Relaxed crystal structures

Ni3In2Bi5 (P4/mmm), relaxed in r2SCAN+rVV10:
{"group": "P4/mmm", "cell": {"a": 3.252, "c": 21.115}, "sites": [["Ni", "1a", 0, 0, 0], ["Ni", "2g", 0, 0, 0.1372], ["In", "2h", 0.5, 0.5, 0.0694], ["Bi", "1d", 0.5, 0.5, 0.5], ["Bi", "2g", 0, 0, 0.3692], ["Bi", "2h", 0.5, 0.5, 0.217]]}

Ni3In2Bi5 (P-3m1), relaxed in r2SCAN+rVV10:
{"group": "P-3m1", "cell": {"a": 9.16, "c": 21.051}, "sites": [["In", "6g", 0.3339, 0, 0], ["In", "2c", 0, 0, 0.0971], ["In", "2d", "1/3", "2/3", 0.0977], ["In", "2d", "2/3", "1/3", 0.0968], ["Ni", "6i", 0.5002, 0.4998, 0.1023], ["Ni", "6i", 0.1663, 0.8337, 0.1019], ["Ni", "6i", 0.8333, 0.1667, 0.1005], ["Bi", "12j", 0.3327, -0.0005, 0.2074], ["Bi", "2d", "1/3", "2/3", 0.2906], ["Bi", "2c", 0, 0, 0.3543], ["Bi", "6i", 0.508, 0.492, 0.3731], ["Bi", "2d", "2/3", "1/3", 0.4639], ["Bi", "6i", 0.1585, 0.8415, 0.4409]]}

Ni3In2Bi5 (I4/mmm), relaxed in r2SCAN+rVV10:
{"group": "I4/mmm", "cell": {"a": 9.664, "c": 9.76}, "sites": [["Ni", "8i", 0.3591, 0, 0], ["Ni", "4e", 0, 0, 0.3607], ["In", "8j", 0.2548, 0.5, 0], ["Bi", "4d", 0, 0.5, 0.25], ["Bi", "16m", 0.162, 0.162, 0.1618]]}

Ni3In2Pb5 (I4/mmm), no spin, relaxed in r2SCAN+rVV10:
{"group": "I4/mmm", "cell": {"a": 9.511, "c": 9.681}, "sites": [["Ni", "8i", 0.358, 0, 0], ["Ni", "4e", 0, 0, 0.3649], ["In", "8j", 0.2517, 0.5, 0], ["Pb", "4d", 0, 0.5, 0.25], ["Pb", "16m", 0.1622, 0.1622, 0.1612]]}

Ni3In2Bi5 (P2/m), relaxed in r2SCAN+rVV10:
{"group": "P2/m", "cell": {"a": 5.209, "b": 4.294, "c": 89.207, "beta": 87.32}, "sites": [["Ni", "1a", 0, 0, 0], ["Ni", "1d", 0.5, 0, 0], ["In", "2n", 0.7432, 0.5, 0.0084], ["In", "2m", 0.2299, 0, 0.0253], ["Ni", "2m", 0.7299, 0, 0.0253], ["In", "2n", 0.7166, 0.5, 0.0421], ["Ni", "2m", 0.9597, 0, 0.0505], ["Ni", "2m", 0.46, 0, 0.0505], ["In", "2n", 0.203, 0.5, 0.0589], ["In", "2m", 0.6894, 0, 0.0758], ["Ni", "2m", 0.1895, 0, 0.0758], ["In", "2n", 0.1754, 0.5, 0.0926], ["Ni", "2m", 0.9208, 0, 0.1011], ["Ni", "2m", 0.417, 0, 0.1011], ["In", "2n", 0.663, 0.5, 0.1086], ["In", "2m", 0.144, 0, 0.1266], ["Ni", "2m", 0.6465, 0, 0.126], ["Bi", "2n", 0.624, 0.5, 0.1434], ["Ni", "2m", 0.8709, 0, 0.1531], ["Ni", "2m", 0.3656, 0, 0.1523], ["Bi", "2n", 0.1128, 0.5, 0.1661], ["Bi", "2m", 0.5905, 0, 0.1801], ["Ni", "2n", 0.3301, 0.5, 0.1922], ["Bi", "2m", 0.0562, 0, 0.2022], ["Bi", "2n", 0.5533, 0.5, 0.2176], ["Ni", "2m", 0.8042, 0, 0.2289], ["Bi", "2n", 0.0624, 0.5, 0.2369], ["Bi", "2m", 0.6748, 0, 0.2592], ["Bi", "2n", 0.2768, 0.5, 0.2679], ["Bi", "2n", 0.0834, 0.5, 0.3035], ["Bi", "2m", 0.6844, 0, 0.3001], ["Bi", "2m", 0.5698, 0, 0.3355], ["Bi", "2n", 0.1604, 0.5, 0.3384], ["Bi", "2n", 0.0316, 0.5, 0.3744], ["Bi", "2m", 0.6285, 0, 0.3732], ["Bi", "2m", 0.5139, 0, 0.409], ["Bi", "2n", 0.1061, 0.5, 0.4101], ["Bi", "2n", 0.9852, 0.5, 0.446], ["Bi", "2m", 0.5799, 0, 0.4458], ["Bi", "2m", 0.4661, 0, 0.4817], ["Bi", "2n", 0.0598, 0.5, 0.4821]]}

Ni3In2Bi5 (P-1), relaxed in r2SCAN+rVV10:
{"group": "P-1", "cell": {"a": 5.208, "b": 9.017, "c": 44.58, "alpha": 85.95, "beta": 88.74, "gamma": 90.13}, "sites": [["In", "2i", 0.9945, 0.3242, 0.0263], ["In", "2i", 0.4948, 0.824, 0.0263], ["Ni", "2i", 0.4951, 0.3289, 0.0232], ["Ni", "2i", 0.9953, 0.8278, 0.0232], ["Ni", "2i", 0.25, 0.5737, 0.0233], ["Ni", "2i", 0.7414, 0.5738, 0.0233], ["Ni", "2i", 0.2403, 0.0737, 0.0232], ["Ni", "2i", 0.7498, 0.0737, 0.0231], ["In", "2i", 0.9874, 0.6415, 0.0714], ["In", "2i", 0.9849, 0.9742, 0.0716], ["In", "2i", 0.487, 0.4758, 0.0719], ["In", "2i", 0.4857, 0.1423, 0.0709], ["In", "2i", 0.9775, 0.2925, 0.1177], ["In", "2i", 0.4777, 0.792, 0.1177], ["Ni", "2i", 0.477, 0.2906, 0.1197], ["Ni", "2i", 0.9773, 0.7904, 0.1202], ["Ni", "2i", 0.2265, 0.5419, 0.1203], ["Ni", "2i", 0.7305, 0.542, 0.1204], ["Ni", "2i", 0.2268, 0.0418, 0.1196], ["Ni", "2i", 0.7245, 0.0424, 0.1196], ["Bi", "2i", 0.9706, 0.6069, 0.1719], ["Bi", "2i", 0.9632, 0.941, 0.1702], ["Bi", "2i", 0.4707, 0.4404, 0.1704], ["Bi", "2i", 0.4645, 0.1069, 0.1707], ["Bi", "2i", 0.0936, 0.3369, 0.2475], ["Bi", "2i", 0.0946, 0.8373, 0.2492], ["Bi", "2i", 0.487, 0.5888, 0.2484], ["Bi", "2i", 0.4878, 0.0877, 0.2498], ["Bi", "2i", -0.0189, 0.3148, 0.3165], ["Bi", "2i", -0.0226, 0.8132, 0.3181], ["Bi", "2i", 0.5777, 0.5624, 0.3174], ["Bi", "2i", 0.5801, 0.0633, 0.3189], ["Bi", "2i", 0.0697, 0.2873, 0.3922], ["Bi", "2i", 0.0701, 0.7864, 0.3927], ["Bi", "2i", 0.4627, 0.5377, 0.3923], ["Bi", "2i", 0.462, 0.0381, 0.3926], ["Bi", "2i", 0.9547, 0.2638, 0.4629], ["Bi", "2i", 0.9534, 0.763, 0.4635], ["Bi", "2i", 0.5573, 0.5123, 0.4633], ["Bi", "2i", 0.5582, 0.0124, 0.4636]]}

Ni3In2Bi5 (P-3m1), relaxed in r2SCAN+rVV10:
{"group": "P-3m1", "cell": {"a": 5.298, "c": 93.714}, "sites": [["Ni", "6i", 0.8376, 0.1624, 0.0109], ["In", "2d", "1/3", "2/3", 0.0122], ["In", "2c", 0, 0, 0.0339], ["In", "2d", "2/3", "1/3", 0.0332], ["In", "2d", "1/3", "2/3", 0.0548], ["Ni", "6i", 0.8281, 0.1719, 0.0563], ["Ni", "6i", 0.5027, 0.4973, 0.0781], ["In", "2c", 0, 0, 0.0793], ["In", "2d", "1/3", "2/3", 0.1007], ["In", "2d", "2/3", "1/3", 0.1008], ["In", "2c", 0, 0, 0.1225], ["Ni", "6i", 0.5003, 0.4997, 0.1235], ["Bi", "2d", "1/3", "2/3", 0.1477], ["Bi", "2d", "2/3", "1/3", 0.1473], ["Bi", "2d", "1/3", "2/3", 0.1831], ["Bi", "2d", "2/3", "1/3", 0.1883], ["Bi", "2d", "1/3", "2/3", 0.225], ["Bi", "2d", "2/3", "1/3", 0.2206], ["Bi", "2d", "1/3", "2/3", 0.2576], ["Bi", "2d", "2/3", "1/3", 0.2627], ["Bi", "2d", "1/3", "2/3", 0.3003], ["Bi", "2d", "2/3", "1/3", 0.2951], ["Bi", "2d", "1/3", "2/3", 0.3327], ["Bi", "2d", "2/3", "1/3", 0.3376], ["Bi", "2d", "1/3", "2/3", 0.3747], ["Bi", "2d", "2/3", "1/3", 0.3702], ["Bi", "2d", "1/3", "2/3", 0.4075], ["Bi", "2d", "2/3", "1/3", 0.4115], ["Bi", "2d", "1/3", "2/3", 0.447], ["Bi", "2d", "2/3", "1/3", 0.4449], ["Bi", "2d", "1/3", "2/3", 0.4811], ["Bi", "2d", "2/3", "1/3", 0.483]]}

Ni3In2Bi5 (P21/m), relaxed in r2SCAN+rVV10:
{"group": "P2_1/m", "cell": {"a": 18.76, "b": 4.078, "c": 7.324, "beta": 120.62}, "sites": [["Ni", "2e", 0.0278, 0.25, 0.9453], ["Ni", "2e", 0.315, 0.25, 1.0172], ["Ni", "2e", 0.7533, 0.25, 0.9116], ["In", "2e", 0.1287, 0.75, 0.1693], ["In", "2e", 0.8555, 0.75, 0.1457], ["Bi", "2e", 0.4127, 0.75, 0.2631], ["Bi", "2e", 0.9641, 0.75, 0.6711], ["Bi", "2e", 0.2461, 0.75, 0.7269], ["Bi", "2e", 0.7056, 0.75, 0.6384], ["Bi", "2e", 0.4217, 0.25, 0.8851]]}

Ni3In2Bi5 (P-3m1), relaxed in r2SCAN+rVV10:
{"group": "P-3m1", "cell": {"a": 4.312, "c": 119.467}, "sites": [["In", "2d", "1/3", "2/3", 0.0065], ["Ni", "2d", "2/3", "1/3", 0.0159], ["In", "2c", 0, 0, 0.0222], ["Ni", "2d", "1/3", "2/3", 0.0285], ["In", "2d", "2/3", "1/3", 0.0379], ["In", "2d", "1/3", "2/3", 0.0509], ["Ni", "2d", "2/3", "1/3", 0.0603], ["In", "2c", 0, 0, 0.0666], ["Ni", "2d", "1/3", "2/3", 0.0729], ["In", "2d", "2/3", "1/3", 0.0823], ["In", "2d", "1/3", "2/3", 0.0952], ["Ni", "2d", "2/3", "1/3", 0.1049], ["In", "2c", 0, 0, 0.1105], ["Ni", "2d", "1/3", "2/3", 0.1172], ["Bi", "2d", "2/3", "1/3", 0.1285], ["Ni", "2d", "1/3", "2/3", 0.1386], ["Bi", "2c", 0, 0, 0.1495], ["Ni", "2d", "1/3", "2/3", 0.1595], ["Bi", "2d", "2/3", "1/3", 0.1701], ["Ni", "2d", "1/3", "2/3", 0.1803], ["Bi", "2c", 0, 0, 0.1909], ["Ni", "2d", "1/3", "2/3", 0.2011], ["Bi", "2d", "2/3", "1/3", 0.2117], ["Ni", "2d", "1/3", "2/3", 0.2217], ["Bi", "2c", 0, 0, 0.233], ["Ni", "2d", "1/3", "2/3", 0.2428], ["Bi", "2d", "2/3", "1/3", 0.2527], ["Bi", "2d", "1/3", "2/3", 0.2754], ["Bi", "2d", "2/3", "1/3", 0.2901], ["Bi", "2c", 0, 0, 0.3115], ["Bi", "2d", "1/3", "2/3", 0.3258], ["Bi", "2d", "2/3", "1/3", 0.3477], ["Bi", "2c", 0, 0, 0.362], ["Bi", "2d", "1/3", "2/3", 0.384], ["Bi", "2d", "2/3", "1/3", 0.3983], ["Bi", "2c", 0, 0, 0.4203], ["Bi", "2d", "1/3", "2/3", 0.4346], ["Bi", "2d", "2/3", "1/3", 0.4566], ["Bi", "2c", 0, 0, 0.4709], ["Bi", "2d", "1/3", "2/3", 0.4929]]}

Ni3In2 (P63/mmc), no spin, relaxed in r2SCAN+rVV10:
{"group": "P6_3/mmc", "cell": {"a": 5.194, "c": 12.735}, "sites": [["Ni", "12k", 0.8359, 0.6718, 0.0807], ["In", "4f", "1/3", "2/3", 0.0924], ["In", "2b", 0, 0, 0.25], ["In", "2d", "1/3", "2/3", 0.75]]}

Ni3In2Bi5 (P2/m), relaxed in r2SCAN+rVV10:
{"group": "P2/m", "cell": {"a": 5.151, "b": 4.321, "c": 90.464, "beta": 91.35}, "sites": [["Ni", "1a", 0, 0, 0], ["Ni", "1d", 0.5, 0, 0], ["In", "2n", 0.7534, 0.5, 0.0084], ["In", "2m", 0.2601, 0, 0.025], ["Ni", "2m", 0.7602, 0, 0.025], ["In", "2n", 0.7669, 0.5, 0.0415], ["Ni", "2m", 0.0201, 0, 0.05], ["Ni", "2m", 0.5206, 0, 0.0499], ["In", "2n", 0.2739, 0.5, 0.0583], ["In", "2m", 0.78, 0, 0.0749], ["Ni", "2m", 0.2802, 0, 0.0749], ["In", "2n", 0.2864, 0.5, 0.0914], ["Ni", "2m", 0.0415, 0, 0.0999], ["Ni", "2m", 0.5381, 0, 0.1], ["In", "2n", 0.7933, 0.5, 0.1076], ["In", "2m", 0.2975, 0, 0.1252], ["Ni", "2m", 0.7979, 0, 0.1246], ["Bi", "2n", 0.7995, 0.5, 0.1418], ["Ni", "2m", 0.0592, 0, 0.151], ["Ni", "2m", 0.5507, 0, 0.151], ["Bi", "2n", 0.3083, 0.5, 0.1644], ["Bi", "2m", 0.8074, 0, 0.1782], ["Ni", "2n", 0.0579, 0.5, 0.1902], ["Ni", "2n", 0.5613, 0.5, 0.1912], ["Bi", "2m", 0.3155, 0, 0.2023], ["Bi", "2n", 0.8341, 0.5, 0.2168], ["Bi", "2m", 0.5646, 0, 0.2356], ["Bi", "2n", 0.567, 0.5, 0.2687], ["Bi", "2m", -0.0351, 0, 0.2624], ["Bi", "2n", 0.5574, 0.5, 0.3025], ["Bi", "2m", 0.1444, 0, 0.3024], ["Bi", "2n", 0.7223, 0.5, 0.3394], ["Bi", "2m", 0.1314, 0, 0.3367], ["Bi", "2n", 0.7091, 0.5, 0.3737], ["Bi", "2m", 0.2985, 0, 0.375], ["Bi", "2n", -0.1291, 0.5, 0.411], ["Bi", "2m", 0.2812, 0, 0.4092], ["Bi", "2n", 0.8512, 0.5, 0.4453], ["Bi", "2m", 0.4409, 0, 0.4469], ["Bi", "2n", 0.0107, 0.5, 0.4829], ["Bi", "2m", 0.421, 0, 0.4812]]}

Ni3In2Bi5 (C2/m), relaxed in r2SCAN+rVV10:
{"group": "C2/m", "cell": {"a": 16.109, "b": 4.1, "c": 28.879, "beta": 94.08}, "sites": [["Ni", "4i", 0.1491, 0, 0.0892], ["Ni", "4i", 0.165, 0, 0.1932], ["Ni", "4i", 0.1916, 0, 0.3729], ["Ni", "4i", 0.2075, 0, 0.483], ["Ni", "4i", 0.2338, 0, 0.6625], ["Ni", "4i", 0.2495, 0, 0.7714], ["In", "4i", 0.1673, 0, 0.0016], ["In", "4i", 0.2168, 0, 0.283], ["In", "4i", 0.2592, 0, 0.5724], ["In", "4i", 0.2997, 0, 0.8618], ["Bi", "4i", 0.0196, 0, 0.141], ["Bi", "4i", 0.0657, 0, 0.4287], ["Bi", "4i", 0.1071, 0, 0.7183], ["Bi", "4i", 0.3174, 0, 0.075], ["Bi", "4i", 0.3388, 0, 0.1957], ["Bi", "4i", 0.3648, 0, 0.369], ["Bi", "4i", 0.3818, 0, 0.4844], ["Bi", "4i", 0.4072, 0, 0.6582], ["Bi", "4i", 0.4234, 0, 0.7741], ["Bi", "4i", 0.4507, 0, 0.9447]]}

Ni2InBi3 (Cmcm), relaxed in r2SCAN+rVV10:
{"group": "Cmcm", "cell": {"a": 4.075, "b": 16.147, "c": 8.356}, "sites": [["Ni", "8f", 0, 0.2099, 0.0593], ["In", "4c", 0, 0.7514, 0.25], ["Bi", "4c", 0, 0.0764, 0.25], ["Bi", "8f", 0, 0.3842, 0.0504]]}

Ni3In2Bi5 (C2/m), relaxed in r2SCAN:
{"group": "C2/m", "cell": {"a": 16.458, "b": 4.122, "c": 29.045, "beta": 94.23}, "sites": [["Ni", "4i", 0.1519, 0, 0.0891], ["Ni", "4i", 0.1668, 0, 0.1933], ["Ni", "4i", 0.1928, 0, 0.3727], ["Ni", "4i", 0.2085, 0, 0.4831], ["Ni", "4i", 0.2343, 0, 0.6622], ["Ni", "4i", 0.2498, 0, 0.7713], ["In", "4i", 0.1689, 0, 0.0017], ["In", "4i", 0.2172, 0, 0.283], ["In", "4i", 0.2591, 0, 0.5724], ["In", "4i", 0.2992, 0, 0.8616], ["Bi", "4i", 0.0249, 0, 0.1405], ["Bi", "4i", 0.0696, 0, 0.4285], ["Bi", "4i", 0.1104, 0, 0.718], ["Bi", "4i", 0.3167, 0, 0.0743], ["Bi", "4i", 0.3368, 0, 0.1963], ["Bi", "4i", 0.3623, 0, 0.3691], ["Bi", "4i", 0.3792, 0, 0.4849], ["Bi", "4i", 0.4043, 0, 0.658], ["Bi", "4i", 0.4206, 0, 0.7746], ["Bi", "4i", 0.4459, 0, 0.9451]]}
